Relaxed structures: LaGa0.75Sc0.25O3/K0.5Ag0.5Nb0.75Sb0.25O3 on KTaO3(001)

Each layer is strained to the substrate's lattice, and an alloy is one ordered cell. In a superlattice, the layers' middles were held while the interfaces relaxed.

Bulk LaGa0.75Sc0.25O3, strained in its (001) plane, started from a⁻a⁻c⁺ tilts (LaGa0.75Sc0.25O3), relaxed in r2SCAN:
{"group": "P-1", "cell": {"a": 5.643, "b": 5.643, "c": 7.782, "alpha": 90.04, "beta": 90.1, "gamma": 90.0}, "sites": [["Ga", "1a", 0, 0, 0], ["Ga", "1b", 0, 0, 0.5], ["Ga", "1e", 0.5, 0.5, 0], ["La", "2i", 0.0285, 0.4924, 0.7545], ["La", "2i", 0.4671, 0.9949, 0.2462], ["O", "2i", 0.0175, 0.0808, 0.2471], ["O", "2i", 0.2072, 0.7209, 0.4591], ["O", "2i", 0.2222, 0.7249, 0.0423], ["O", "2i", 0.2763, 0.2228, 0.958], ["O", "2i", 0.2816, 0.2066, 0.5403], ["O", "2i", 0.4848, 0.576, 0.759], ["Sc", "1h", 0.5, 0.5, 0.5]]}

Bulk LaGa0.75Sc0.25O3, strained in its (001) plane, started from a⁻a⁻c⁻ tilts (LaGa0.75Sc0.25O3), relaxed in r2SCAN:
{"group": "P-1", "cell": {"a": 5.643, "b": 5.643, "c": 7.782, "alpha": 90.05, "beta": 90.12, "gamma": 90.0}, "sites": [["Ga", "1a", 0, 0, 0], ["Ga", "1b", 0, 0, 0.5], ["Ga", "1e", 0.5, 0.5, 0], ["La", "2i", 0.0287, 0.4924, 0.7545], ["La", "2i", 0.467, 0.9949, 0.2463], ["O", "2i", 0.0176, 0.0808, 0.247], ["O", "2i", 0.2074, 0.7212, 0.459], ["O", "2i", 0.2217, 0.7246, 0.0423], ["O", "2i", 0.2768, 0.2226, 0.958], ["O", "2i", 0.2813, 0.2068, 0.5403], ["O", "2i", 0.4846, 0.5761, 0.759], ["Sc", "1h", 0.5, 0.5, 0.5]]}

A superlattice of the two layers (6 Ag, 10 Ga, 5 K, 13 La, 8 Nb, 72 O, 3 Sb and 3 Sc atoms), relaxed in r2SCAN:
120
Lattice="5.643 0 0 0 5.643 0 -0.0169 -0.0436 47.0655" pbc="T T T"
O 4.205 4.336 0.038
Nb 5.617 0.044 0.1
Ga 2.844 2.867 0.077
O 4.364 1.524 0.156
K 2.824 0.03 1.976
Ag 0.034 2.839 1.963
O 2.51 2.861 1.979
O 0.163 5.581 1.992
O 4.247 1.436 3.849
Sb 2.805 2.828 3.919
O 4.205 4.257 3.888
Nb 0.009 0 4.002
O 1.411 1.387 4.049
O 1.371 4.218 4.102
K 2.827 0.002 5.947
O 5.574 0.021 5.95
O 2.901 2.81 5.926
Ag 5.623 2.822 5.929
Nb 0.001 0 7.918
O 1.412 1.41 7.911
O 4.233 1.411 7.928
Nb 2.822 2.822 7.918
O 1.412 4.232 7.907
O 4.232 4.233 7.925
O 0.011 -0.003 9.898
K 2.822 0 9.893
Ag 0.001 2.822 9.886
O 2.806 2.824 9.899
Nb 0.001 0 11.877
O 1.411 1.415 11.884
O 4.235 1.416 11.865
Sb 2.822 2.822 11.877
O 1.41 4.227 11.888
O 4.234 4.228 11.869
K 2.823 0 13.86
O 5.634 0.003 13.856
Ag 0.001 2.822 13.867
O 2.839 2.819 13.854
O 1.383 1.459 15.744
Nb 2.805 2.69 15.829
O 1.439 4.284 15.819
Nb 0.012 5.507 15.848
O 4.205 1.431 15.878
O 4.245 4.242 15.917
O 0.127 0.133 17.813
Ag 0.022 2.716 17.818
O 2.609 2.755 17.846
K 2.829 5.589 17.797
O 4.435 4.046 19.492
O 4.11 1.215 19.755
Sb 2.865 2.803 19.798
Nb -0.002 5.598 19.818
O 1.644 4.38 19.968
O 1.404 1.433 20.082
O 3.221 2.895 21.717
O 5.359 5.491 21.711
La 2.821 0.076 21.968
Ag -0.005 2.822 21.976
O 1.353 1.464 23.377
O 1.582 4.396 23.512
Ga 2.786 2.821 23.683
Ga 0.02 5.587 23.717
O 4.089 1.25 23.92
O 4.29 4.164 24.032
La 5.608 2.648 25.539
O 0.408 0.129 25.63
O 2.402 2.831 25.581
La 2.839 5.503 25.644
O 4.058 1.153 27.303
O 4.496 4.028 27.263
Ga -0.01 -0.001 27.599
Sc 2.823 2.812 27.593
O 1.161 1.583 27.919
O 1.59 4.483 27.89
La 2.77 0.154 29.585
O 3.244 2.729 29.62
La 0.024 2.995 29.564
O 5.185 5.521 29.571
O 1.252 1.543 31.175
O 1.547 4.373 31.172
Ga -0.005 -0.017 31.501
Ga 2.816 2.805 31.501
O 4.085 1.236 31.831
O 4.38 4.066 31.828
O 0.449 0.079 33.424
La 5.607 2.616 33.417
O 2.386 2.887 33.377
La 2.857 5.462 33.412
O 4.06 1.146 35.074
O 4.469 4.031 35.079
Ga -0.008 -0.023 35.392
Sc 2.813 2.798 35.392
O 1.157 1.565 35.706
O 1.566 4.45 35.711
La 2.769 0.134 37.373
O 3.241 2.709 37.408
La 0.019 2.98 37.367
O 5.177 5.518 37.36
O 1.246 1.53 38.969
O 1.542 4.361 38.956
Ga 5.628 -0.033 39.278
Ga 2.814 2.79 39.284
O 4.079 1.22 39.616
O 4.376 4.05 39.613
O 0.43 0.05 41.204
La 5.607 2.595 41.205
O 2.392 2.883 41.162
La 2.846 5.439 41.192
O 4.026 1.096 42.875
O 4.505 3.982 42.931
Sc 2.8 2.768 43.187
Ga 0.006 5.594 43.151
O 1.114 1.589 43.441
O 1.609 4.475 43.475
O 5.275 -0.015 45.112
La 2.812 0.036 45.156
O 3.171 2.697 45.197
La 5.618 2.855 45.176
O 1.379 4.219 46.733
O 1.442 1.335 46.775
